Relaxed point defects in Pb2GeO6 (Pbcn)

Each is one defect in a periodic cell, named by the atoms that it adds and removes. Nearby atoms may have rearranged, and its site needn't be the most stable one. Unless it was free, the lattice is the bulk crystal's, which may come from another functional.

One interstitial Cu atom (CuGe8O48Pb16, net moment 0.8 μB), relaxed in r2SCAN with the lattice free:
73
Lattice="0.0586 18.8289 4.9538 4.7789 -18.8211 0.0271 0.1224 37.6735 -0.059" pbc="T T T"
O 1.384 0.533 0.27
O 1.047 9.965 0.301
O 1.34 13.105 0.327
O 1.488 19.369 0.265
O 1.119 28.771 0.274
O 1.072 3.782 0.379
O 1.444 16.751 0.446
O 1.135 22.615 0.354
O 1.138 26.106 0.445
O 1.422 -2.176 0.468
O 1.078 7.28 0.471
O 1.334 32.323 0.483
Pb 2.143 14.867 1.126
Ge 2.425 -0.724 1.224
Pb 0.031 5.493 1.228
Ge 4.854 8.62 1.233
Pb 2.444 11.351 1.231
Ge 2.571 18.083 1.185
Pb 0.101 20.85 1.191
Pb 0.087 24.32 1.198
Pb 2.493 30.178 1.198
Cu 0.11 33.941 1.162
Pb 0.16 39.7 1.167
Ge 4.801 -10.203 1.261
Pb 2.739 -3.902 1.297
O 3.61 16.591 1.924
O 3.534 -2.063 1.988
O 3.806 7.274 1.99
O 3.414 13.283 2.014
O 3.894 22.627 2.036
O 3.87 26.121 1.956
O 3.837 3.783 2.071
O 3.62 19.342 2.137
O 3.889 28.797 2.138
O 3.565 31.967 2.052
O 3.504 0.549 2.16
O 3.801 9.941 2.162
O 1.545 18.255 2.743
O 1.165 33.902 2.744
O 1.533 37.125 2.729
O 1.08 8.847 2.789
O 0.908 15.027 2.825
O 1.467 24.448 2.848
O 1.128 27.688 2.763
O 1.408 5.612 2.878
O 1.48 20.945 2.912
O 1.103 30.346 2.906
O 1.518 39.798 2.905
O 1.115 11.51 3.01
Pb 4.825 13.257 3.645
Pb 2.441 7.382 3.724
Ge 4.837 10.137 3.724
Pb 0.131 16.93 3.661
Ge 2.531 19.624 3.679
Pb 2.512 22.751 3.685
Pb 2.502 26.221 3.689
Ge 4.921 28.969 3.696
Pb 0.143 35.768 3.685
Ge 2.578 38.468 3.658
Pb 2.576 41.589 3.66
Pb 0.165 50.908 3.671
O 3.753 11.538 4.446
O 3.572 20.959 4.44
O 3.635 39.797 4.416
O 3.545 24.452 4.531
O 3.876 30.36 4.461
O 3.486 5.618 4.562
O 4.036 15.057 4.556
O 3.546 18.296 4.635
O 3.861 27.69 4.628
O 3.874 33.876 4.586
O 3.635 37.113 4.582
O 3.794 8.861 4.664
